Relaxed structures from a DFT study of the bcc W(110) / about 10 Å of melt-quenched W2C / bcc W(110) junction

They can include metastable forms and reference structures, such as a clean host or a free molecule. Learned potentials proposed many of the starting structures, and made any amorphous part.

The stack (C22W164), relaxed in r2SCAN under constraints:
186
Lattice="8.9633 0 0 -4.4816 9.507 0 0 0 44" pbc="T T F"
W 2.241 0 6.5
W 6.722 0 6.5
W 0 1.584 6.5
W 4.482 1.584 6.5
W 2.241 3.169 6.5
W 6.722 3.169 6.5
W 0 4.753 6.5
W 4.482 4.753 6.5
W -2.241 6.338 6.5
W 2.241 6.338 6.5
W 0 7.922 6.5
W 4.482 7.922 6.5
W 0 0 8.741
W 4.482 0 8.741
W 2.241 1.584 8.741
W 6.722 1.584 8.741
W 0 3.169 8.741
W 4.482 3.169 8.741
W -2.241 4.753 8.741
W 2.241 4.753 8.741
W 0 6.338 8.741
W 4.482 6.338 8.741
W -2.241 7.922 8.741
W 2.241 7.922 8.741
W 2.243 0.002 10.99
W 6.72 -0.001 10.982
W 0.005 1.584 10.985
W 4.479 1.581 10.99
W 2.242 3.164 10.989
W 6.725 3.168 10.982
W 4.481 4.748 10.985
W 0.003 4.752 10.987
W -2.242 6.339 10.989
W 2.24 6.331 10.987
W -0.006 7.922 10.991
W 4.485 7.926 10.985
W 0.013 0.009 13.222
W 6.723 1.58 13.191
W 0.021 3.157 13.221
W 4.478 3.16 13.216
W 2.246 4.737 13.236
W -2.233 4.765 13.216
W -0.001 6.336 13.229
W 4.478 6.336 13.212
W -2.239 7.941 13.242
W 2.232 7.914 13.201
W 2.25 1.588 13.253
W -0.019 9.496 13.251
W 6.737 3.144 15.393
W 4.539 4.74 15.434
W 4.422 7.972 15.419
W 2.235 9.492 15.383
W 0.064 1.585 15.487
W 4.471 1.574 15.462
W -0.052 4.732 15.45
W 2.296 6.286 15.457
W -2.332 6.408 15.473
W 0.053 7.819 15.514
W 2.275 3.214 15.6
W -2.23 9.482 15.582
C -0.815 6.271 16.863
C 2.976 4.782 17.103
C -3.085 7.985 17.063
W 6.873 1.524 17.482
W -2.095 4.581 17.642
W 2.397 8.087 17.61
W 4.506 3.163 17.724
W 4.409 6.319 17.668
W 4.395 0.028 17.789
W 0.082 3.078 17.797
W 0.996 5.726 17.772
C -2.21 9.001 17.801
W 2.238 1.681 17.878
W 0.13 0.017 18.156
W -1.924 6.997 18.677
C 5.418 1.576 18.889
C 0.765 7.875 18.857
W 2.573 4.172 19.338
C -0.045 6.822 19.509
W 5.466 5.114 19.938
W 7.034 2.673 20.04
W 1.859 9.494 20.01
W -0.217 4.728 20.132
C 8.33 0.564 20.168
W 4.356 7.783 20.198
W -2.069 9.233 20.164
W 4.026 1.842 20.277
W 0.888 1.998 20.415
W 1.836 6.775 20.36
C 3.583 5.737 20.592
C -2.821 6.949 20.919
C -0.018 9.323 21.082
C 5.423 3.412 21.172
C 1.364 3.825 21.4
W -0.784 7.142 21.451
C 1.58 0.636 21.941
W 3.596 4.063 21.98
W 8.278 0.409 22.275
W 6.529 5.103 22.401
W 5.766 1.923 22.533
W -0.631 3.235 22.594
W 1.397 8.415 22.586
W 3.426 6.822 22.74
W 0.973 5.443 22.771
W -3.125 8.163 22.8
W 3.574 0.218 22.92
W 1.799 2.434 23.124
C 4.554 5.197 23.348
C 7.398 1.682 23.774
W -0.971 7.034 24.272
C 0.297 8.612 24.386
W 4.122 2.498 24.526
W 3.004 4.817 24.813
W 6.739 3.417 24.926
W 5.556 6.009 24.916
C -2.82 8.023 24.991
W 6.138 0.484 25.072
W -0.021 1.725 25.119
W 0.328 4.453 25.091
W 1.61 7.063 25.124
W 3.984 8.35 25.123
W 2.296 0.46 25.282
C 2.002 2.786 25.353
C -1.496 5.378 25.66
C 4.893 4.146 25.763
C 4.312 1.29 26.072
W -0.527 6.481 27.296
W 3.859 6.501 27.307
W -2.809 8.052 27.296
W 8.386 0.212 27.411
W 6.151 1.76 27.426
W 3.808 3.294 27.353
W 6.123 4.893 27.394
W 1.658 4.99 27.44
W 1.583 1.802 27.515
W -0.606 3.336 27.464
W 1.703 8.145 27.483
W 3.896 0.092 27.575
W -0.609 4.919 29.645
W 3.894 4.905 29.624
W -2.84 6.49 29.618
W 3.913 8.064 29.627
W 1.638 0.129 29.659
W 6.147 0.153 29.69
W -0.606 1.744 29.674
W 3.882 1.725 29.691
W 1.643 3.336 29.681
W 6.104 3.319 29.656
W 1.652 6.482 29.657
W -0.594 8.027 29.7
W 3.885 0.144 31.905
W 8.376 0.147 31.895
W 1.645 1.733 31.895
W 6.126 1.737 31.9
W -0.598 3.323 31.892
W 3.884 3.326 31.897
W 1.647 4.906 31.89
W 6.127 4.905 31.88
W -0.596 6.486 31.891
W 3.892 6.487 31.877
W -2.839 8.066 31.894
W 1.658 8.071 31.898
W 1.647 0.146 34.139
W 6.128 0.146 34.139
W -0.594 1.731 34.139
W 3.888 1.731 34.139
W 1.647 3.315 34.139
W 6.128 3.315 34.139
W -0.594 4.9 34.139
W 3.888 4.9 34.139
W -2.835 6.484 34.139
W 1.647 6.484 34.139
W -0.594 8.069 34.139
W 3.888 8.069 34.139
W 3.888 0.146 36.38
W 8.369 0.146 36.38
W 1.647 1.731 36.38
W 6.128 1.731 36.38
W -0.594 3.315 36.38
W 3.888 3.315 36.38
W 1.647 4.9 36.38
W 6.128 4.9 36.38
W -0.594 6.484 36.38
W 3.888 6.484 36.38
W -2.835 8.069 36.38
W 1.647 8.069 36.38

The stack (C22W164), relaxed in r2SCAN under constraints:
186
Lattice="8.9633 0 0 -4.4816 9.507 0 0 0 44" pbc="T T F"
W 2.241 0 6.5
W 6.722 0 6.5
W 0 1.584 6.5
W 4.482 1.584 6.5
W 2.241 3.169 6.5
W 6.722 3.169 6.5
W 0 4.753 6.5
W 4.482 4.753 6.5
W -2.241 6.338 6.5
W 2.241 6.338 6.5
W 0 7.922 6.5
W 4.482 7.922 6.5
W 0 0 8.741
W 4.482 0 8.741
W 2.241 1.584 8.741
W 6.722 1.584 8.741
W 0 3.169 8.741
W 4.482 3.169 8.741
W -2.241 4.753 8.741
W 2.241 4.753 8.741
W 0 6.338 8.741
W 4.482 6.338 8.741
W -2.241 7.922 8.741
W 2.241 7.922 8.741
W -0.002 1.588 10.982
W 4.481 1.579 10.987
W 2.236 3.167 10.98
W 6.726 3.166 10.98
W -0.006 4.755 10.989
W 4.482 4.753 10.987
W -2.239 6.339 10.994
W 2.24 6.341 10.986
W -0.002 7.921 10.991
W 4.483 7.927 10.987
W -2.238 9.503 10.987
W 2.237 9.506 10.987
W -0.004 0.014 13.228
W 2.227 1.577 13.201
W 6.724 1.579 13.217
W -0.005 3.174 13.239
W 4.49 3.163 13.196
W -2.24 4.753 13.222
W 2.231 4.758 13.196
W 4.496 6.334 13.224
W -2.239 7.93 13.232
W 2.234 7.932 13.219
W -0.01 9.499 13.248
W -0.007 6.334 13.256
W 2.315 3.161 15.332
W 6.681 3.143 15.389
W 2.35 6.338 15.371
W 2.243 0.04 15.464
W 6.702 0.002 15.453
W 4.435 1.597 15.478
W 4.441 4.712 15.485
W -2.31 6.31 15.488
W -0.031 7.834 15.549
W 4.5 8.004 15.453
W -0.02 1.661 15.582
W 0.005 4.738 15.594
C 0.872 3.219 16.873
C 0.829 6.275 16.863
C -2.028 6.193 17.573
W 2.2 7.887 17.559
W 6.565 1.569 17.659
W 6.302 4.288 17.721
W 2.156 4.728 17.749
W 4.627 6.558 17.705
W -2.196 8.206 17.743
W 8.793 0.046 17.847
W 4.487 0.078 17.76
W 2.054 1.643 17.79
C 4.227 4.508 17.825
W -0.367 3.043 18.532
W 4.257 2.641 18.742
W 0.196 6.742 18.764
C 3.618 7.866 19.032
C -3.022 9.498 19.158
C 7.685 1.226 19.317
C 0.777 8.574 19.492
W -2.072 6.127 19.664
C 1.883 5.527 19.846
W 4.053 5.134 20.028
W 1.805 3.415 20.184
W -1.356 9.356 20.304
W 5.074 7.859 20.427
W 6.015 0.733 20.563
W 0.317 1.079 20.63
W 6.517 3.595 20.606
W 2.255 7.453 20.595
C -0.271 3.251 20.787
C 2.218 1.57 21.183
W 0.148 5.25 21.244
C -1.679 7.52 21.236
W 4.01 2.502 21.44
C 4.759 4.529 21.847
C 1.608 8.807 22.099
C 6.015 2.205 22.229
W -2.488 5.858 22.288
W -0.969 2.674 22.744
W 3.718 9.194 22.716
W 4.037 6.343 22.789
W 2.172 0.846 23.143
W -0.887 7.968 23.096
W 1.652 7.009 23.176
W 2.052 4.24 23.308
C 3.266 2.57 23.434
W 5.571 0.582 23.595
W 5.068 3.59 23.707
W -0.571 5.329 23.905
C 7.615 1.077 24.196
W -3.426 7.939 24.463
W 0.497 1.104 25.237
C -1.433 7.06 25.158
W 6.06 5.483 25.352
W 3.132 2.45 25.464
W 6.769 2.505 25.504
W 3.229 5.545 25.452
W 2.903 8.712 25.466
W -1.132 9.216 25.515
W 0.753 3.872 25.647
C -1.26 4.273 25.634
W 0.683 7.001 25.597
C 0.888 9.18 25.576
C 4.701 3.815 26.042
C 4.596 7.137 26.192
W -3.704 8.764 27.538
W -1.436 7.211 27.627
W 7.505 0.909 27.736
W 0.79 8.865 27.705
W 2.989 0.909 27.801
W 0.79 2.411 27.798
W 5.267 2.511 27.783
W 3.006 4.034 27.774
W -1.422 4.117 27.754
W 0.813 5.618 27.816
W 5.197 5.638 27.803
W 2.978 7.207 27.773
W 0.768 0.865 29.987
W 5.25 0.879 29.992
W 3.01 2.461 30.022
W 7.498 2.463 30
W 0.772 4.047 30.017
W 5.257 4.045 30.017
W 3.009 5.64 30.012
W -1.476 5.66 29.974
W 0.764 7.232 29.99
W 5.25 7.242 29.964
W -1.479 8.793 29.956
W 3.019 8.814 29.962
W 3.009 0.879 32.227
W 7.489 0.884 32.225
W 0.767 2.467 32.229
W 5.252 2.468 32.233
W -1.473 4.056 32.224
W 3.01 4.056 32.235
W 0.762 5.644 32.225
W 5.254 5.644 32.227
W -1.479 7.225 32.217
W 3.01 7.229 32.222
W -3.714 8.809 32.217
W 0.765 8.811 32.213
W 0.768 0.885 34.471
W 5.249 0.885 34.471
W 3.009 2.469 34.471
W 7.49 2.469 34.471
W 0.768 4.054 34.471
W 5.249 4.054 34.471
W -1.473 5.638 34.471
W 3.009 5.638 34.471
W 0.768 7.223 34.471
W 5.249 7.223 34.471
W -1.473 8.807 34.471
W 3.009 8.807 34.471
W 3.009 0.885 36.712
W 7.49 0.885 36.712
W 0.768 2.469 36.712
W 5.249 2.469 36.712
W -1.473 4.054 36.712
W 3.009 4.054 36.712
W 0.768 5.638 36.712
W 5.249 5.638 36.712
W -1.473 7.223 36.712
W 3.009 7.223 36.712
W -3.714 8.807 36.712
W 0.768 8.807 36.712

The stack (C22W164), relaxed in r2SCAN under constraints:
186
Lattice="8.9633 0 0 -4.4816 9.507 0 0 0 44" pbc="T T F"
W 2.241 0 6.5
W 6.722 0 6.5
W 0 1.584 6.5
W 4.482 1.584 6.5
W 2.241 3.169 6.5
W 6.722 3.169 6.5
W 0 4.753 6.5
W 4.482 4.753 6.5
W -2.241 6.338 6.5
W 2.241 6.338 6.5
W 0 7.922 6.5
W 4.482 7.922 6.5
W 0 0 8.741
W 4.482 0 8.741
W 2.241 1.584 8.741
W 6.722 1.584 8.741
W 0 3.169 8.741
W 4.482 3.169 8.741
W -2.241 4.753 8.741
W 2.241 4.753 8.741
W 0 6.338 8.741
W 4.482 6.338 8.741
W -2.241 7.922 8.741
W 2.241 7.922 8.741
W 2.239 0 10.981
W 6.731 0.003 10.986
W -0.003 1.584 10.994
W 4.487 1.594 10.981
W 2.237 3.176 10.984
W 6.725 3.169 10.991
W 0.001 4.746 10.983
W 4.482 4.758 10.992
W -2.245 6.332 10.988
W 2.247 6.339 10.992
W 0.003 7.92 10.978
W 4.474 7.923 10.991
W 4.504 0.017 13.182
W 2.242 1.601 13.196
W 6.739 1.586 13.242
W -0.01 3.158 13.248
W 4.483 3.184 13.223
W 6.714 4.747 13.235
W 2.241 4.761 13.237
W 0 6.317 13.192
W -2.269 7.906 13.186
W 2.252 7.921 13.242
W 4.47 6.345 13.259
W 4.474 9.499 13.254
W 2.32 0.005 15.333
W -0.111 7.893 15.295
W 4.498 1.603 15.437
W 2.239 3.194 15.434
W -0.014 1.52 15.549
W 6.708 3.164 15.511
W -0.02 4.746 15.473
W 4.476 4.766 15.504
W -2.261 6.344 15.467
W 2.257 6.396 15.54
W 2.21 9.5 15.532
W 4.528 7.977 15.614
C 1.348 7.926 16.761
C -3.62 9.471 16.931
W 2.166 1.515 17.507
W 0.061 6.412 17.642
W 0.154 9.482 17.637
W 0.014 3.222 17.73
W 2.166 4.702 17.729
W -2.204 8.002 17.746
W 6.826 1.67 17.784
W 4.407 3.115 17.77
W -2.26 4.809 17.753
W 4.489 6.248 17.802
W 2.526 7.811 18.395
W 0.18 0.078 18.982
C 5.074 1.547 19.028
C 5.004 4.56 19.176
C -1.464 6.4 19.223
C -1.372 3.684 19.25
C 1.524 6.262 19.267
W 1.957 2.836 19.81
W 3.279 0.579 19.868
W 6.279 0.324 20.181
W 3.242 5.414 20.188
W 0.148 7.702 20.181
W 0.331 4.957 20.28
W -2.686 7.756 20.388
W 4.615 2.87 20.632
W 6.527 4.91 20.647
W -0.969 2.482 20.762
C 4.906 6.384 20.931
C 8.201 0.457 20.99
W 3.688 7.955 21.489
W 1.206 0.842 21.603
C 0.778 3.084 21.605
C -1.266 8.786 21.701
C 5.512 1.144 21.965
W -1.035 6.559 22.37
W 2.572 3.678 22.51
W 1.823 6.195 22.723
W 4.781 5.562 22.829
W 0.715 8.724 22.819
W 3.563 1.219 22.855
W 5.993 2.947 22.944
W 7.53 0.812 23.041
W -0.309 4.079 23.142
C -2.264 4.941 23.061
W -2.865 8.396 23.279
C 2.728 8.192 23.466
C 4.126 7.445 23.581
C 0.224 6.053 24.059
C 7.606 2.634 24.614
W 3.383 2.844 24.93
W -1.609 6.47 25.007
W 1.391 1.157 25.124
C 8.105 1.368 25.165
W 1.306 4.477 25.241
W 3.835 8.738 25.237
W 5.908 1.148 25.346
C -0.819 3.867 25.253
W 5.983 4.163 25.349
W 3.769 5.933 25.274
W 1.362 7.437 25.27
W -0.834 9.098 25.329
C -2.881 8.329 25.38
C 5.282 7.316 26.126
C 4.792 2.689 26.33
W 8.251 1.128 27.448
W -0.71 4.305 27.372
W 3.747 1.161 27.474
W 1.506 2.691 27.491
W 3.761 4.26 27.488
W 1.51 5.874 27.543
W -2.978 9.016 27.478
W 1.513 9.049 27.534
W 6 5.896 27.553
W 3.663 7.442 27.619
W -0.678 7.451 27.559
W 6.16 2.709 27.788
W 1.533 1.122 29.745
W 1.52 4.284 29.748
W 6.001 1.091 29.812
W -0.675 2.711 29.78
W 3.763 2.706 29.783
W 6.016 4.314 29.826
W -0.715 5.876 29.777
W 3.756 5.863 29.793
W -2.967 7.463 29.778
W 1.513 7.454 29.798
W -0.732 9.049 29.766
W 3.771 9.056 29.773
W 3.759 1.121 32.015
W 8.249 1.123 32.009
W 1.526 2.705 32.011
W 6.01 2.707 32.031
W -0.711 4.292 32.015
W 3.755 4.289 32.017
W 1.52 5.873 32.014
W 6.006 5.883 32.029
W -0.724 7.46 32.018
W 3.765 7.461 32.022
W -2.96 9.049 32.011
W 1.521 9.038 32.021
W 1.523 1.123 34.264
W 6.005 1.123 34.264
W -0.718 2.707 34.264
W 3.764 2.707 34.264
W 1.523 4.292 34.264
W 6.005 4.292 34.264
W -0.718 5.876 34.264
W 3.764 5.876 34.264
W -2.958 7.461 34.264
W 1.523 7.461 34.264
W -0.718 9.045 34.264
W 3.764 9.045 34.264
W 3.764 1.123 36.505
W 8.246 1.123 36.505
W 1.523 2.707 36.505
W 6.005 2.707 36.505
W -0.718 4.292 36.505
W 3.764 4.292 36.505
W 1.523 5.876 36.505
W 6.005 5.876 36.505
W -0.718 7.461 36.505
W 3.764 7.461 36.505
W -2.958 9.045 36.505
W 1.523 9.045 36.505

One of the parted halves (C22W104), relaxed in r2SCAN with the first 24 atoms held:
126
Lattice="8.9633 0 0 -4.4816 9.507 0 0 0 44" pbc="T T F"
W 2.241 0 6.5
W 6.722 0 6.5
W 0 1.584 6.5
W 4.482 1.584 6.5
W 2.241 3.169 6.5
W 6.722 3.169 6.5
W 0 4.753 6.5
W 4.482 4.753 6.5
W -2.241 6.338 6.5
W 2.241 6.338 6.5
W 0 7.922 6.5
W 4.482 7.922 6.5
W 0 0 8.741
W 4.482 0 8.741
W 2.241 1.584 8.741
W 6.722 1.584 8.741
W 0 3.169 8.741
W 4.482 3.169 8.741
W -2.241 4.753 8.741
W 2.241 4.753 8.741
W 0 6.338 8.741
W 4.482 6.338 8.741
W -2.241 7.922 8.741
W 2.241 7.922 8.741
W 2.245 0.003 10.989
W 6.722 -0.001 10.981
W 0.007 1.586 10.984
W 4.48 1.581 10.989
W 2.245 3.165 10.989
W 6.727 3.169 10.981
W 4.483 4.749 10.985
W 0.006 4.754 10.987
W -2.241 6.341 10.99
W 2.242 6.332 10.988
W -0.004 7.923 10.99
W 4.487 7.927 10.985
W 0.014 0.011 13.22
W 6.724 1.582 13.189
W 0.025 3.156 13.217
W 4.481 3.162 13.217
W 2.25 4.739 13.239
W -2.226 4.768 13.218
W 0.004 6.339 13.231
W 4.482 6.338 13.212
W -2.237 7.943 13.242
W 2.235 7.917 13.201
W 2.253 1.588 13.253
W -0.014 9.496 13.253
W 6.743 3.142 15.389
W -0.041 4.734 15.446
W 4.549 4.745 15.435
W 4.426 7.978 15.414
W 2.241 9.496 15.387
W 0.06 1.589 15.477
W 4.472 1.574 15.463
W 2.311 6.289 15.463
W -2.335 6.412 15.475
W 0.056 7.831 15.516
W 2.28 3.22 15.597
W -2.23 9.486 15.575
C -0.808 6.253 16.846
C 2.996 4.791 17.087
C -3.097 7.974 17.063
W 6.85 1.529 17.5
W -2.078 4.574 17.624
W 2.372 8.101 17.609
W 4.533 3.145 17.713
W 4.428 6.337 17.694
W 4.385 0.05 17.808
W 0.077 3.067 17.792
W 0.984 5.75 17.766
C -2.244 8.992 17.813
W 2.235 1.675 17.853
W 0.107 0.032 18.159
W -1.815 7.034 18.665
C 0.725 7.83 18.826
C 5.403 1.568 18.941
W 2.539 4.114 19.245
C 0.032 6.767 19.55
W 5.609 5.113 19.917
C 3.711 5.815 20.026
W 1.814 9.441 20.028
C 8.287 0.565 20.147
W 7.032 2.63 20.067
W -0.224 4.722 20.126
W -2.07 9.267 20.103
W 4.399 7.828 20.207
W 4.022 1.974 20.349
W 0.865 2.002 20.392
W 1.93 6.727 20.41
C -2.735 7.04 20.802
C -0.112 9.276 20.99
C 5.43 3.52 21.225
C 1.438 3.893 21.332
W -0.748 7.191 21.497
W 3.592 4.45 21.823
C 1.486 0.592 21.898
W 8.232 0.489 22.276
W -2.321 5.143 22.441
W -0.491 3.249 22.519
W 1.243 8.576 22.649
W 5.603 2.19 22.74
W 1.049 5.525 22.724
W -3.084 8.138 22.746
W 3.502 0.388 22.845
W 3.349 7.122 22.822
W 2.067 2.544 23.001
C 4.715 5.664 23.156
C 7.41 1.868 23.679
W -0.83 7.24 24.363
W 3.158 4.706 24.585
W 6.354 0.532 24.887
W 0.108 1.869 24.882
W 6.724 3.495 24.909
W 5.588 6.022 24.932
W 4.276 8.718 24.864
W 0.466 4.567 24.955
W 1.91 7.213 25.011
W 2.345 0.436 25.127
W 4.271 2.272 25.094
C -1.414 5.405 25.075
C -2.738 7.996 25.085
C 2.036 2.827 25.162
C 4.899 4.188 25.613
C 0.508 8.566 25.701
C 4.434 0.309 25.86

One of the parted halves (W60), relaxed in r2SCAN with the first 24 atoms held:
60
Lattice="8.9633 0 0 -4.4816 9.507 0 0 0 44" pbc="T T F"
W 1.647 0.146 34.139
W 6.128 0.146 34.139
W -0.594 1.731 34.139
W 3.888 1.731 34.139
W 1.647 3.315 34.139
W 6.128 3.315 34.139
W -0.594 4.9 34.139
W 3.888 4.9 34.139
W -2.835 6.484 34.139
W 1.647 6.484 34.139
W -0.594 8.069 34.139
W 3.888 8.069 34.139
W 3.888 0.146 36.38
W 8.369 0.146 36.38
W 1.647 1.731 36.38
W 6.128 1.731 36.38
W -0.594 3.315 36.38
W 3.888 3.315 36.38
W 1.647 4.9 36.38
W 6.128 4.9 36.38
W -0.594 6.484 36.38
W 3.888 6.484 36.38
W -2.835 8.069 36.38
W 1.647 8.069 36.38
W 3.893 0.147 27.49
W 8.376 0.147 27.49
W 1.652 1.732 27.491
W 6.134 1.731 27.491
W -0.589 3.316 27.491
W 3.894 3.316 27.49
W 1.652 4.9 27.491
W 6.134 4.901 27.49
W -0.587 6.485 27.49
W 3.893 6.485 27.49
W -2.829 8.069 27.491
W 1.653 8.07 27.491
W 1.651 0.147 29.648
W 6.132 0.147 29.648
W -0.59 1.731 29.648
W 3.892 1.731 29.648
W 1.651 3.316 29.648
W 6.133 3.316 29.648
W -0.59 4.9 29.648
W 3.891 4.9 29.648
W -2.831 6.484 29.648
W 1.651 6.484 29.648
W -0.59 8.069 29.648
W 3.892 8.069 29.648
W 3.89 0.146 31.895
W 8.371 0.146 31.895
W 1.649 1.731 31.895
W 6.13 1.731 31.895
W -0.592 3.316 31.895
W 3.889 3.316 31.895
W 1.649 4.9 31.895
W 6.13 4.9 31.895
W -0.592 6.484 31.895
W 3.89 6.484 31.895
W -2.833 8.069 31.895
W 1.649 8.069 31.895

One of the parted halves (C15W94), relaxed in r2SCAN with the first 24 atoms held:
109
Lattice="8.9633 0 0 -4.4816 9.507 0 0 0 44" pbc="T T F"
W 2.241 0 6.5
W 6.722 0 6.5
W 0 1.584 6.5
W 4.482 1.584 6.5
W 2.241 3.169 6.5
W 6.722 3.169 6.5
W 0 4.753 6.5
W 4.482 4.753 6.5
W -2.241 6.338 6.5
W 2.241 6.338 6.5
W 0 7.922 6.5
W 4.482 7.922 6.5
W 0 0 8.741
W 4.482 0 8.741
W 2.241 1.584 8.741
W 6.722 1.584 8.741
W 0 3.169 8.741
W 4.482 3.169 8.741
W -2.241 4.753 8.741
W 2.241 4.753 8.741
W 0 6.338 8.741
W 4.482 6.338 8.741
W -2.241 7.922 8.741
W 2.241 7.922 8.741
W 2.239 -0.001 10.98
W 6.732 0.004 10.987
W -0.003 1.583 10.996
W 4.487 1.594 10.981
W 2.238 3.175 10.985
W 6.724 3.168 10.992
W 0 4.744 10.982
W 4.483 4.757 10.992
W -2.244 6.331 10.988
W 2.246 6.339 10.99
W 0.004 7.921 10.978
W 4.473 7.924 10.991
W 4.507 0.016 13.179
W 2.243 1.594 13.195
W 6.737 1.585 13.247
W -0.015 3.154 13.247
W 4.487 3.18 13.225
W 6.715 4.744 13.238
W 2.24 4.762 13.23
W -0.002 6.317 13.191
W -2.272 7.904 13.185
W 2.253 7.929 13.245
W 4.468 6.345 13.256
W 4.473 9.498 13.257
W -0.118 7.903 15.292
W -2.164 9.493 15.334
W 4.51 1.588 15.44
W 2.235 3.184 15.411
W 6.711 3.157 15.532
W -0.028 4.756 15.463
W 4.483 4.768 15.489
W -2.263 6.345 15.472
W 2.247 6.406 15.519
W -0.022 1.519 15.554
W 4.537 7.985 15.616
W 2.213 9.495 15.56
C 1.348 7.923 16.763
C -3.615 9.44 16.951
W 2.186 1.473 17.47
W 2.177 4.706 17.647
W 0.055 6.438 17.618
W 4.401 3.107 17.727
W 0.032 3.193 17.694
W 0.158 9.458 17.672
W -2.246 4.828 17.786
W 4.454 6.264 17.757
W -2.199 7.959 17.834
W 6.834 1.665 17.893
W 2.531 7.881 18.425
W 0.292 0.021 19.09
C 5.068 1.474 19.066
C 5.038 4.687 19.142
C -1.483 3.551 19.183
C 1.504 6.286 19.191
C -1.405 6.43 19.321
W 1.983 2.829 19.696
W 3.267 0.523 19.875
W 0.253 4.941 20.092
W 3.183 5.359 20.086
W -0.759 2.333 20.55
W 4.669 2.984 20.453
W 0.318 7.619 20.477
W 6.152 0.428 20.563
W 6.614 4.89 20.715
W -2.55 7.763 20.725
C 4.98 6.239 20.938
C 8.247 0.32 21.033
W 3.696 7.788 21.319
C 1.062 3.324 21.5
W 1.307 1.015 21.803
W 3.018 3.174 22.381
W 1.727 5.53 22.416
W 3.848 0.536 22.473
W 5.878 2.747 22.683
W 4.638 5.327 22.711
W -0.959 6.361 22.659
W -0.507 3.579 22.779
C 5.856 0.696 22.877
W 7.882 0.605 22.995
C 6.666 4.686 23.009
W 1.245 8.104 23.005
W -2.893 8.367 23.197
C 3.135 6.828 23.324
C -0.79 8.228 23.518
C 3.603 8.151 23.521

One of the parted halves (C7W70), relaxed in r2SCAN with the first 24 atoms held:
77
Lattice="8.9633 0 0 -4.4816 9.507 0 0 0 44" pbc="T T F"
W 1.523 1.123 34.264
W 6.005 1.123 34.264
W -0.718 2.707 34.264
W 3.764 2.707 34.264
W 1.523 4.292 34.264
W 6.005 4.292 34.264
W -0.718 5.876 34.264
W 3.764 5.876 34.264
W -2.958 7.461 34.264
W 1.523 7.461 34.264
W -0.718 9.045 34.264
W 3.764 9.045 34.264
W 3.764 1.123 36.505
W 8.246 1.123 36.505
W 1.523 2.707 36.505
W 6.005 2.707 36.505
W -0.718 4.292 36.505
W 3.764 4.292 36.505
W 1.523 5.876 36.505
W 6.005 5.876 36.505
W -0.718 7.461 36.505
W 3.764 7.461 36.505
W -2.958 9.045 36.505
W 1.523 9.045 36.505
C 0.321 6.229 24.283
C 5.345 7.332 24.528
C -2.774 8.429 24.724
C 7.627 2.63 25.041
W 3.182 2.94 25.026
C 8.211 1.35 25.101
W -1.58 6.527 25.102
C -0.901 3.963 25.216
W 1.094 4.634 25.275
W 4.058 5.924 25.252
W 1.378 7.526 25.323
W 3.908 8.761 25.286
W -0.825 9.151 25.339
W 1.419 1.1 25.408
W 6.078 1.077 25.429
W 5.992 4.084 25.514
C 4.703 2.584 26.204
W 3.764 1.137 27.474
W 8.249 1.13 27.522
W 1.481 2.749 27.533
W -0.709 4.308 27.482
W 3.722 4.263 27.456
W 1.521 5.9 27.514
W 3.778 7.427 27.524
W -0.744 7.48 27.503
W 6.003 5.851 27.565
W -2.992 9.039 27.555
W 1.538 9.061 27.557
W 6.075 2.681 27.767
W 1.535 1.116 29.742
W 5.997 1.094 29.823
W -0.703 2.718 29.785
W 3.756 2.707 29.781
W 1.528 4.29 29.774
W 5.997 4.314 29.813
W -0.704 5.876 29.772
W 3.754 5.869 29.786
W -2.957 7.461 29.775
W 1.53 7.461 29.785
W -0.716 9.038 29.78
W 3.766 9.054 29.784
W 3.753 1.122 32.013
W 8.257 1.122 32.008
W 1.522 2.711 32.015
W 6.01 2.707 32.038
W -0.716 4.297 32.013
W 3.763 4.289 32.014
W 1.523 5.877 32.015
W 6.007 5.886 32.02
W -0.718 7.458 32.018
W 3.765 7.457 32.018
W -2.956 9.044 32.012
W 1.523 9.037 32.026
